Relaxed structures from a DFT study of interstitial H near the interface of pseudomorphic Si0.5Ge0.5 on Si(001)

They can include metastable forms and reference structures, such as a clean host or a free molecule. Learned potentials proposed many of the starting structures, and made any amorphous part.

A periodic cell (Ge60HSi180, charge -1), relaxed in r2SCAN:
241
Lattice="12.174 0 0 0 12.174 0 0 0 33.1968" pbc="T T T"
Ge 7.907 0.596 0.702
Si 11.587 1.819 0.685
Si 3.042 3.023 0.74
Si 6.672 4.266 0.682
Ge 10.342 5.472 0.678
Ge 1.831 6.671 0.726
Si 5.462 7.965 0.699
Ge 9.114 9.163 0.712
Ge 0.625 10.312 0.71
Si 4.265 11.572 0.735
Ge 0.021 0.021 2.12
Si 3.649 1.208 2.12
Ge 7.247 2.453 2.117
Ge 10.993 3.628 2.108
Si 2.411 4.817 2.12
Ge 6.071 6.109 2.062
Ge 9.781 7.317 2.138
Si 1.224 8.498 2.133
Si 4.888 9.762 2.105
Si 8.477 10.962 2.135
Si 1.859 0.615 3.521
Si 5.441 1.793 3.524
Ge 9.123 3.043 3.528
Si 0.622 4.258 3.527
Ge 4.226 5.477 3.507
Ge 7.895 6.73 3.534
Si 11.631 7.881 3.525
Ge 3.052 9.15 3.516
Si 6.678 10.363 3.517
Ge 10.314 11.557 3.515
Ge 1.218 2.428 4.948
Ge 4.857 3.619 4.948
Si 0.019 6.066 4.893
Si 3.642 7.306 4.907
Si 7.28 8.563 4.902
Ge 10.987 9.702 4.912
Si 2.461 11.005 4.911
Si 6.075 12.173 4.904
Ge 9.719 1.212 4.995
Ge 8.492 4.873 4.969
Si 7.844 0.616 6.331
Ge 10.389 5.477 6.35
Ge 1.838 6.662 6.316
Ge 5.468 7.906 6.293
Ge 9.115 9.092 6.326
Ge 0.639 10.419 6.338
Si 4.261 11.599 6.281
Si 11.57 1.816 6.377
Si 3.031 3.056 6.367
Si 6.681 4.22 6.356
Ge 3.651 1.216 7.747
Si 7.256 2.414 7.718
Si 10.984 3.625 7.727
Si 2.456 4.85 7.747
Ge 1.198 8.525 7.74
Ge 4.848 9.781 7.701
Ge 8.544 10.989 7.727
Si 0.002 0.039 7.787
Ge 6.076 6.052 7.752
Si 9.716 7.279 7.756
Si 5.479 1.865 9.147
Ge 9.121 3.013 9.079
Si 4.238 5.444 9.148
Si 7.917 6.692 9.119
Si 10.375 11.55 9.143
Si 1.814 0.621 9.163
Ge 0.622 4.238 9.156
Ge 11.52 7.904 9.18
Ge 3.031 9.158 9.177
Ge 6.694 10.37 9.152
Si 4.825 3.641 10.534
Ge 8.504 4.868 10.512
Si 2.398 11 10.538
Ge 6.1 0.063 10.577
Ge 9.731 1.183 10.553
Si 1.258 2.417 10.573
Si 0.028 6.076 10.557
Ge 3.658 7.268 10.573
Ge 7.313 8.495 10.559
Si 10.912 9.754 10.554
Ge 10.361 5.487 11.934
Ge 0.581 10.366 11.937
Si 7.928 0.619 12.009
Ge 11.597 1.807 11.971
Si 3.047 3.047 11.959
Ge 6.656 4.221 11.95
Si 1.818 6.643 11.953
Si 5.492 7.882 11.958
Si 9.12 9.185 11.956
Ge 4.21 11.604 11.954
Si 2.432 4.859 13.348
Ge 1.219 8.482 13.333
Ge 4.89 9.72 13.327
Si 3.633 1.255 13.359
Si 7.318 2.424 13.372
Ge 10.952 3.659 13.403
Ge 6.053 6.078 13.408
Ge 9.687 7.336 13.352
Si 8.556 10.981 13.359
Si 12.156 12.155 13.386
Si 0.638 4.286 14.739
Ge 1.815 0.615 14.755
Ge 5.472 1.826 14.779
Si 9.087 3.067 14.764
Si 4.209 5.447 14.79
Si 7.903 6.668 14.785
Ge 11.535 7.944 14.787
Ge 3.069 9.078 14.775
Ge 6.726 10.38 14.768
Si 10.352 11.562 14.76
Ge 9.696 1.228 16.151
Ge 1.2 2.485 16.178
Si 4.852 3.666 16.18
Si 8.51 4.867 16.16
Ge 0.007 6.071 16.182
Si 3.65 7.249 16.185
Ge 7.308 8.496 16.19
Si 10.925 9.769 16.177
Ge 2.43 10.931 16.197
Si 6.07 12.17 16.204
Si 11.514 1.884 17.542
Si 6.687 4.266 17.532
Si 0.575 10.284 17.541
Si 7.88 0.595 17.568
Si 3.061 3.04 17.571
Si 10.315 5.474 17.554
Si 1.847 6.683 17.578
Si 5.447 7.89 17.562
Si 9.139 9.157 17.572
Si 4.267 11.56 17.577
H 1.57 0.519 17.803
Si 0.267 0.097 18.732
Si 3.642 1.21 18.932
Si 7.305 2.445 18.91
Si 10.926 3.67 18.929
Si 2.449 4.858 18.93
Si 6.087 6.079 18.919
Si 9.744 7.315 18.909
Si 1.205 8.499 18.923
Si 4.872 9.729 18.921
Si 8.553 10.978 18.945
Si 10.464 11.612 20.191
Si 5.484 1.831 20.27
Si 9.122 3.038 20.29
Si 0.606 4.254 20.277
Si 4.267 5.475 20.292
Si 7.916 6.699 20.273
Si 11.56 7.908 20.292
Si 3.033 9.14 20.278
Si 6.709 10.345 20.271
Si 1.864 0.624 20.357
Si 6.097 0.002 21.631
Si 9.75 1.187 21.612
Si 4.877 3.648 21.646
Si 8.519 4.871 21.64
Si 0 6.08 21.643
Si 3.652 7.312 21.637
Si 7.311 8.524 21.639
Si 10.949 9.774 21.604
Si 1.214 2.446 21.673
Si 2.441 10.951 21.674
Si 7.927 0.608 22.988
Si 11.548 1.827 23
Si 3.048 3.057 23.011
Si 6.697 4.264 23.007
Si 10.347 5.475 23.003
Si 1.827 6.697 23
Si 5.482 7.915 22.998
Si 9.148 9.135 22.986
Si 0.594 10.341 22.997
Si 4.278 11.562 23.005
Si 12.171 0.001 24.356
Si 3.655 1.219 24.357
Si 7.309 2.429 24.357
Si 10.95 3.65 24.365
Si 2.441 4.879 24.369
Si 6.088 6.09 24.364
Si 9.741 7.308 24.357
Si 1.211 8.522 24.36
Si 4.881 9.739 24.365
Si 8.527 10.955 24.353
Si 1.825 0.612 25.714
Si 5.481 1.828 25.717
Si 9.127 3.041 25.726
Si 0.607 4.265 25.72
Si 4.265 5.484 25.729
Si 7.918 6.696 25.722
Si 11.564 7.911 25.725
Si 3.044 9.133 25.714
Si 6.706 10.345 25.722
Si 10.347 11.565 25.72
Si 6.089 -0.001 27.076
Si 9.739 1.215 27.085
Si 1.219 2.438 27.078
Si 4.873 3.651 27.082
Si 8.519 4.867 27.085
Si 12.172 6.087 27.087
Si 3.65 7.31 27.081
Si 7.309 8.52 27.084
Si 10.955 9.74 27.084
Si 2.436 10.96 27.073
Si 7.909 0.607 28.443
Si 11.57 1.827 28.441
Si 3.045 3.047 28.44
Si 6.695 4.256 28.448
Si 10.346 5.475 28.446
Si 1.826 6.701 28.444
Si 5.477 7.91 28.438
Si 9.13 9.131 28.448
Si 0.613 10.353 28.436
Si 4.261 11.566 28.435
Si 0.012 0.003 29.802
Si 3.651 1.218 29.799
Si 7.299 2.427 29.811
Si 10.96 3.649 29.806
Si 2.439 4.874 29.803
Si 6.079 6.083 29.802
Si 9.731 7.301 29.805
Si 1.218 8.532 29.801
Si 4.869 9.736 29.792
Si 8.518 10.96 29.807
Si 1.837 0.606 31.174
Si 5.465 1.827 31.172
Si 9.131 3.036 31.163
Si 0.619 4.254 31.162
Si 4.259 5.48 31.176
Si 7.898 6.695 31.164
Si 11.561 7.918 31.153
Si 3.049 9.134 31.162
Si 6.684 10.349 31.158
Si 10.356 11.573 31.154
Si 9.765 1.22 32.526
Si 1.235 2.434 32.538
Si 4.845 3.647 32.544
Si 8.485 4.854 32.511
Si 0.005 6.09 32.494
Si 3.667 7.318 32.528
Si 7.277 8.523 32.519
Si 10.954 9.746 32.505
Si 2.471 10.958 32.534
Si 6.055 12.164 32.522

A periodic cell (Ge60HSi180, charge -1), relaxed in r2SCAN:
241
Lattice="12.174 0 0 0 12.174 0 0 0 33.1968" pbc="T T T"
Ge 7.907 0.598 0.701
Si 11.588 1.821 0.686
Si 3.042 3.025 0.741
Si 6.672 4.268 0.682
Ge 10.343 5.474 0.678
Ge 1.832 6.673 0.726
Si 5.463 7.967 0.699
Ge 9.115 9.165 0.712
Ge 0.625 10.314 0.71
Si 4.266 11.574 0.735
Ge 0.023 0.024 2.12
Si 3.651 1.21 2.12
Ge 7.249 2.456 2.118
Ge 10.994 3.631 2.109
Si 2.412 4.82 2.121
Ge 6.073 6.112 2.063
Ge 9.783 7.32 2.138
Si 1.226 8.5 2.132
Si 4.891 9.765 2.106
Si 8.479 10.965 2.135
Si 1.86 0.619 3.522
Si 5.443 1.796 3.524
Ge 9.125 3.047 3.529
Si 0.623 4.263 3.527
Ge 4.227 5.48 3.508
Ge 7.897 6.734 3.534
Si 11.633 7.885 3.524
Ge 3.054 9.153 3.516
Si 6.68 10.368 3.517
Ge 10.316 11.561 3.516
Si 6.079 0.004 4.906
Ge 1.22 2.433 4.948
Ge 4.859 3.623 4.948
Si 0.02 6.071 4.894
Si 3.645 7.311 4.907
Si 7.284 8.569 4.902
Ge 10.992 9.706 4.912
Si 2.463 11.009 4.911
Ge 9.722 1.217 4.997
Ge 8.495 4.878 4.97
Si 7.848 0.622 6.333
Ge 1.839 6.669 6.314
Ge 5.471 7.911 6.294
Ge 9.12 9.096 6.325
Ge 0.642 10.425 6.339
Si 4.264 11.604 6.281
Si 11.573 1.822 6.38
Si 3.033 3.062 6.368
Si 6.683 4.225 6.356
Ge 10.391 5.484 6.353
Ge 3.654 1.222 7.746
Si 7.262 2.422 7.719
Si 10.988 3.633 7.73
Si 2.457 4.859 7.747
Ge 1.201 8.53 7.741
Ge 4.851 9.787 7.702
Ge 8.552 10.993 7.724
Si 0.006 0.045 7.788
Ge 6.08 6.058 7.752
Si 9.718 7.287 7.76
Si 5.481 1.872 9.144
Ge 9.126 3.023 9.083
Si 4.239 5.456 9.145
Si 7.919 6.697 9.122
Ge 6.702 10.373 9.146
Si 10.38 11.556 9.145
Si 1.818 0.628 9.164
Ge 0.626 4.248 9.161
Ge 11.524 7.912 9.184
Ge 3.033 9.166 9.178
Si 4.827 3.654 10.525
Ge 8.516 4.879 10.52
Si 2.399 11.007 10.542
Ge 6.112 0.068 10.566
Ge 9.737 1.191 10.555
Si 1.263 2.425 10.575
Si 0.032 6.086 10.565
Ge 3.66 7.278 10.576
Ge 7.311 8.5 10.56
Si 10.916 9.763 10.558
Ge 6.657 4.232 11.942
Ge 0.581 10.385 11.947
Ge 4.225 11.608 11.94
Si 7.933 0.622 12.005
Ge 11.604 1.811 11.973
Si 3.055 3.057 11.953
Ge 10.371 5.496 11.952
Si 1.822 6.657 11.961
Si 5.489 7.892 11.966
Si 9.118 9.189 11.951
Si 3.657 1.26 13.337
Si 2.439 4.866 13.348
Ge 1.211 8.496 13.345
Ge 4.881 9.733 13.339
Si 8.565 10.983 13.35
Si 7.324 2.437 13.359
Ge 10.961 3.659 13.416
Ge 6.061 6.086 13.408
Ge 9.694 7.353 13.363
Si 12.156 12.171 13.406
Ge 1.843 0.643 14.736
Si 0.648 4.309 14.749
Ge 5.483 1.837 14.766
Si 9.072 3.093 14.762
Si 4.217 5.458 14.789
Si 7.908 6.679 14.789
Ge 11.534 7.967 14.814
Ge 3.057 9.091 14.797
Ge 6.732 10.39 14.759
Si 10.342 11.583 14.769
Ge 9.629 1.242 16.128
Si 6.062 0.004 16.189
Ge 1.273 2.52 16.16
Si 4.88 3.678 16.172
Si 8.527 4.886 16.167
Ge 0.003 6.081 16.194
Si 3.651 7.254 16.192
Ge 7.311 8.508 16.187
Si 10.935 9.81 16.194
Ge 2.42 10.966 16.2
H 12.053 0.265 16.41
Si 11.644 1.54 17.355
Si 6.705 4.273 17.53
Si 7.85 0.608 17.566
Si 3.1 3.072 17.57
Si 10.342 5.413 17.574
Si 1.849 6.685 17.581
Si 5.455 7.894 17.561
Si 9.155 9.134 17.567
Si 0.572 10.358 17.582
Si 4.273 11.563 17.567
Si 10.99 3.511 18.82
Si 3.657 1.219 18.922
Si 7.297 2.449 18.917
Si 2.442 4.862 18.942
Si 6.09 6.08 18.918
Si 9.756 7.28 18.9
Si 1.215 8.516 18.911
Si 4.866 9.73 18.92
Si 8.519 10.959 18.919
Si 0.003 12.14 18.999
Si 9.161 3.041 20.242
Si 0.573 4.233 20.24
Si 1.836 0.61 20.304
Si 5.478 1.834 20.283
Si 4.267 5.477 20.291
Si 7.925 6.689 20.269
Si 11.571 7.891 20.276
Si 3.037 9.129 20.279
Si 6.697 10.337 20.277
Si 10.332 11.558 20.313
Si 9.725 1.225 21.641
Si 1.214 2.445 21.637
Si 8.53 4.85 21.62
Si 0.005 6.059 21.624
Si 3.655 7.307 21.643
Si 7.309 8.51 21.637
Si 10.949 9.716 21.64
Si 2.444 10.953 21.649
Si 6.088 12.171 21.634
Si 4.869 3.652 21.653
Si 7.909 0.606 23.002
Si 11.562 1.823 22.994
Si 3.037 3.047 23.002
Si 6.705 4.259 22.997
Si 10.349 5.467 22.989
Si 1.822 6.689 22.992
Si 5.483 7.909 23.001
Si 9.13 9.114 23.006
Si 0.604 10.342 22.994
Si 4.268 11.561 23.004
Si 3.65 1.217 24.357
Si 7.302 2.432 24.362
Si 10.955 3.648 24.358
Si 2.434 4.872 24.363
Si 6.09 6.081 24.361
Si 9.74 7.288 24.361
Si 1.216 8.516 24.355
Si 4.877 9.736 24.362
Si 8.522 10.95 24.358
Si 12.17 12.171 24.355
Si 1.823 0.609 25.715
Si 5.475 1.825 25.719
Si 9.131 3.038 25.721
Si 0.606 4.263 25.72
Si 4.262 5.476 25.721
Si 7.915 6.686 25.724
Si 11.564 7.909 25.72
Si 3.043 9.128 25.714
Si 6.699 10.343 25.723
Si 10.346 11.562 25.72
Si 9.739 1.213 27.085
Si 1.217 2.437 27.078
Si 4.87 3.649 27.083
Si 8.521 4.86 27.086
Si 12.173 6.087 27.085
Si 3.65 7.303 27.077
Si 7.306 8.515 27.082
Si 10.954 9.736 27.082
Si 2.435 10.957 27.073
Si 6.086 12.172 27.078
Si 7.908 0.607 28.442
Si 11.569 1.826 28.442
Si 3.043 3.045 28.441
Si 6.695 4.253 28.447
Si 10.347 5.475 28.445
Si 1.826 6.699 28.444
Si 5.475 7.906 28.436
Si 9.127 9.13 28.446
Si 0.612 10.351 28.435
Si 4.258 11.565 28.437
Si 0.012 0.002 29.802
Si 3.65 1.217 29.8
Si 7.299 2.426 29.811
Si 10.96 3.649 29.806
Si 2.439 4.873 29.803
Si 6.08 6.081 29.802
Si 9.731 7.301 29.805
Si 1.218 8.531 29.8
Si 4.868 9.734 29.79
Si 8.518 10.959 29.806
Si 1.836 0.606 31.174
Si 5.465 1.827 31.172
Si 9.131 3.037 31.163
Si 0.619 4.255 31.162
Si 4.26 5.479 31.175
Si 7.898 6.696 31.164
Si 11.561 7.919 31.152
Si 3.049 9.134 31.162
Si 6.683 10.349 31.157
Si 10.355 11.573 31.154
Si 9.766 1.221 32.525
Si 1.236 2.435 32.538
Si 4.846 3.648 32.544
Si 8.486 4.855 32.511
Si 0.006 6.091 32.494
Si 3.668 7.319 32.528
Si 7.278 8.524 32.519
Si 10.955 9.747 32.504
Si 2.472 10.958 32.534
Si 6.056 12.164 32.521

A periodic cell (Ge60HSi180, net moment 1 μB), relaxed in r2SCAN:
241
Lattice="12.174 0 0 0 12.174 0 0 0 33.1968" pbc="T T T"
Ge 7.908 0.597 0.702
Si 11.589 1.819 0.686
Si 3.044 3.024 0.74
Si 6.673 4.267 0.682
Ge 10.344 5.473 0.678
Ge 1.833 6.672 0.726
Si 5.464 7.965 0.699
Ge 9.116 9.163 0.712
Ge 0.627 10.312 0.71
Si 4.267 11.573 0.735
Ge 0.023 0.022 2.12
Si 3.651 1.209 2.12
Ge 7.249 2.454 2.116
Ge 10.995 3.629 2.108
Si 2.413 4.818 2.12
Ge 6.073 6.11 2.062
Ge 9.784 7.318 2.138
Si 1.226 8.498 2.132
Si 4.891 9.763 2.104
Si 8.479 10.962 2.134
Si 1.861 0.615 3.52
Si 5.443 1.793 3.523
Ge 9.125 3.043 3.527
Si 0.624 4.259 3.526
Ge 4.228 5.477 3.506
Ge 7.897 6.73 3.532
Si 11.633 7.881 3.524
Ge 3.054 9.15 3.515
Si 6.68 10.364 3.516
Ge 10.316 11.558 3.513
Si 6.077 -0.001 4.903
Ge 1.22 2.429 4.946
Ge 4.859 3.62 4.946
Si 0.02 6.066 4.892
Si 3.644 7.307 4.905
Si 7.282 8.564 4.9
Ge 10.989 9.703 4.91
Si 2.463 11.005 4.909
Ge 9.721 1.212 4.994
Ge 8.494 4.873 4.967
Si 7.846 0.617 6.329
Ge 10.39 5.478 6.348
Ge 1.84 6.662 6.313
Ge 5.47 7.905 6.291
Ge 9.117 9.092 6.324
Ge 0.641 10.42 6.335
Si 4.263 11.599 6.279
Si 11.572 1.816 6.374
Si 3.033 3.057 6.364
Si 6.682 4.221 6.354
Ge 3.653 1.217 7.743
Si 7.258 2.415 7.716
Si 10.986 3.626 7.724
Si 2.458 4.851 7.745
Ge 1.2 8.525 7.736
Ge 4.849 9.78 7.698
Ge 8.545 10.989 7.723
Si 0.004 0.039 7.783
Ge 6.078 6.052 7.75
Si 9.717 7.28 7.754
Si 5.48 1.865 9.143
Ge 9.124 3.015 9.075
Si 4.241 5.443 9.146
Si 7.918 6.693 9.117
Ge 6.695 10.369 9.148
Si 10.376 11.55 9.138
Si 1.816 0.622 9.158
Ge 0.624 4.239 9.152
Ge 11.523 7.905 9.176
Ge 3.032 9.156 9.173
Ge 9.732 1.183 10.546
Si 4.827 3.64 10.531
Ge 8.508 4.87 10.509
Si 10.912 9.755 10.549
Si 2.4 11 10.532
Ge 6.101 0.063 10.572
Si 1.26 2.417 10.567
Si 0.031 6.077 10.553
Ge 3.659 7.267 10.57
Ge 7.312 8.496 10.556
Ge 6.66 4.222 11.945
Ge 10.365 5.49 11.931
Ge 0.582 10.367 11.929
Ge 4.21 11.605 11.948
Si 7.929 0.619 12.002
Ge 11.598 1.807 11.963
Si 3.047 3.046 11.955
Si 1.82 6.641 11.951
Si 5.491 7.881 11.956
Si 9.12 9.184 11.95
Si 2.435 4.855 13.348
Ge 9.687 7.338 13.349
Ge 1.218 8.484 13.326
Ge 4.889 9.724 13.323
Si 3.636 1.256 13.356
Si 7.322 2.424 13.366
Ge 10.954 3.658 13.396
Ge 6.054 6.077 13.402
Si 8.553 10.981 13.351
Si 12.156 12.155 13.379
Ge 1.815 0.613 14.749
Si 0.635 4.285 14.737
Si 10.351 11.56 14.747
Ge 5.475 1.83 14.77
Si 9.09 3.071 14.76
Si 4.212 5.447 14.786
Si 7.904 6.667 14.778
Ge 11.539 7.943 14.782
Ge 3.07 9.07 14.77
Ge 6.726 10.381 14.762
Ge 9.697 1.222 16.138
Si 6.066 0.001 16.191
Ge 1.198 2.483 16.175
Si 4.853 3.664 16.174
Si 8.508 4.867 16.156
Ge 0.008 6.071 16.179
Si 3.653 7.248 16.183
Ge 7.307 8.494 16.181
Si 10.926 9.774 16.167
Ge 2.434 10.926 16.187
Si 11.511 1.876 17.543
Si 6.685 4.269 17.528
Si 10.316 5.468 17.545
Si 0.573 10.294 17.541
Si 7.876 0.603 17.555
Si 3.063 3.043 17.57
Si 1.848 6.685 17.571
Si 5.451 7.89 17.558
Si 9.145 9.142 17.559
Si 4.269 11.565 17.575
H 1.389 0.476 17.927
Si 0.109 0.046 18.837
Si 3.664 1.219 18.941
Si 7.302 2.447 18.903
Si 10.933 3.671 18.931
Si 2.449 4.863 18.93
Si 6.088 6.08 18.917
Si 9.746 7.307 18.908
Si 1.215 8.503 18.922
Si 4.875 9.73 18.916
Si 8.529 10.966 18.913
Si 1.859 0.622 20.338
Si 5.495 1.837 20.282
Si 9.118 3.049 20.282
Si 0.609 4.261 20.276
Si 4.27 5.476 20.29
Si 7.917 6.699 20.27
Si 11.567 7.899 20.282
Si 3.043 9.136 20.278
Si 6.705 10.343 20.278
Si 10.363 11.578 20.266
Si 6.097 0.002 21.634
Si 9.746 1.221 21.633
Si 8.52 4.877 21.642
Si 0.004 6.081 21.647
Si 3.656 7.309 21.639
Si 7.312 8.521 21.64
Si 10.966 9.745 21.625
Si 1.215 2.451 21.662
Si 4.878 3.654 21.651
Si 2.444 10.948 21.663
Si 7.922 0.604 22.997
Si 11.562 1.831 23.008
Si 3.051 3.052 23.01
Si 6.701 4.267 23.009
Si 10.349 5.477 23.003
Si 1.831 6.697 23.002
Si 5.484 7.915 23
Si 9.14 9.135 22.994
Si 0.608 10.346 23.005
Si 4.276 11.568 23.006
Si 0 0.002 24.363
Si 3.657 1.22 24.362
Si 7.313 2.434 24.36
Si 10.955 3.655 24.369
Si 2.441 4.876 24.369
Si 6.09 6.092 24.367
Si 9.745 7.308 24.36
Si 1.218 8.521 24.364
Si 4.88 9.74 24.363
Si 8.529 10.956 24.361
Si 1.829 0.613 25.72
Si 5.485 1.827 25.719
Si 9.133 3.042 25.728
Si 0.611 4.266 25.724
Si 4.266 5.481 25.728
Si 7.92 6.698 25.723
Si 11.567 7.914 25.727
Si 3.047 9.133 25.718
Si 6.703 10.346 25.724
Si 10.35 11.566 25.726
Si 6.09 0 27.08
Si 9.742 1.217 27.089
Si 1.221 2.44 27.082
Si 4.876 3.651 27.083
Si 8.524 4.869 27.086
Si 0.001 6.09 27.089
Si 3.652 7.308 27.082
Si 7.309 8.521 27.086
Si 10.958 9.741 27.088
Si 2.438 10.96 27.077
Si 7.911 0.608 28.445
Si 11.572 1.828 28.445
Si 3.049 3.047 28.442
Si 6.699 4.258 28.448
Si 10.349 5.477 28.448
Si 1.829 6.702 28.447
Si 5.478 7.909 28.439
Si 9.13 9.133 28.449
Si 0.615 10.354 28.44
Si 4.263 11.567 28.439
Si 0.014 0.004 29.805
Si 3.653 1.218 29.802
Si 7.301 2.429 29.811
Si 10.962 3.651 29.808
Si 2.442 4.875 29.804
Si 6.081 6.083 29.803
Si 9.733 7.303 29.806
Si 1.22 8.532 29.803
Si 4.87 9.736 29.793
Si 8.52 10.961 29.809
Si 1.839 0.607 31.176
Si 5.467 1.828 31.172
Si 9.133 3.037 31.164
Si 0.622 4.255 31.163
Si 4.261 5.48 31.177
Si 7.9 6.696 31.165
Si 11.563 7.919 31.154
Si 3.051 9.134 31.163
Si 6.686 10.349 31.159
Si 10.357 11.573 31.156
Si 9.767 1.221 32.526
Si 1.237 2.435 32.539
Si 4.847 3.648 32.544
Si 8.487 4.855 32.512
Si 0.007 6.091 32.494
Si 3.669 7.319 32.529
Si 7.279 8.523 32.52
Si 10.956 9.746 32.505
Si 2.473 10.958 32.535
Si 6.057 12.165 32.522
